Relaxed crystal structures

La6Ir2Pt (P-31m), relaxed in r2SCAN:
{"group": "P-31m", "cell": {"a": 7.167, "c": 6.852}, "sites": [["La", "6k", 0.3322, 0, 0.233], ["Ir", "2c", "1/3", "2/3", 0], ["Pt", "1b", 0, 0, 0.5]]}

La6Pd2Ag (P-31m), relaxed in r2SCAN:
{"group": "P-31m", "cell": {"a": 7.343, "c": 6.816}, "sites": [["La", "6k", 0.3595, 0, 0.2624], ["Pd", "2c", "1/3", "2/3", 0], ["Ag", "1b", 0, 0, 0.5]]}

La6Rh2Ag (P-31m), relaxed in r2SCAN:
{"group": "P-31m", "cell": {"a": 7.179, "c": 7.145}, "sites": [["La", "6k", 0.3404, 0, 0.2234], ["Rh", "2c", "1/3", "2/3", 0], ["Ag", "1b", 0, 0, 0.5]]}

Ca6Pd2Ag (P-31m), relaxed in r2SCAN:
{"group": "P-31m", "cell": {"a": 7.124, "c": 6.822}, "sites": [["Ca", "6k", 0.3433, 0, 0.2404], ["Pd", "2c", "1/3", "2/3", 0], ["Ag", "1b", 0, 0, 0.5]]}
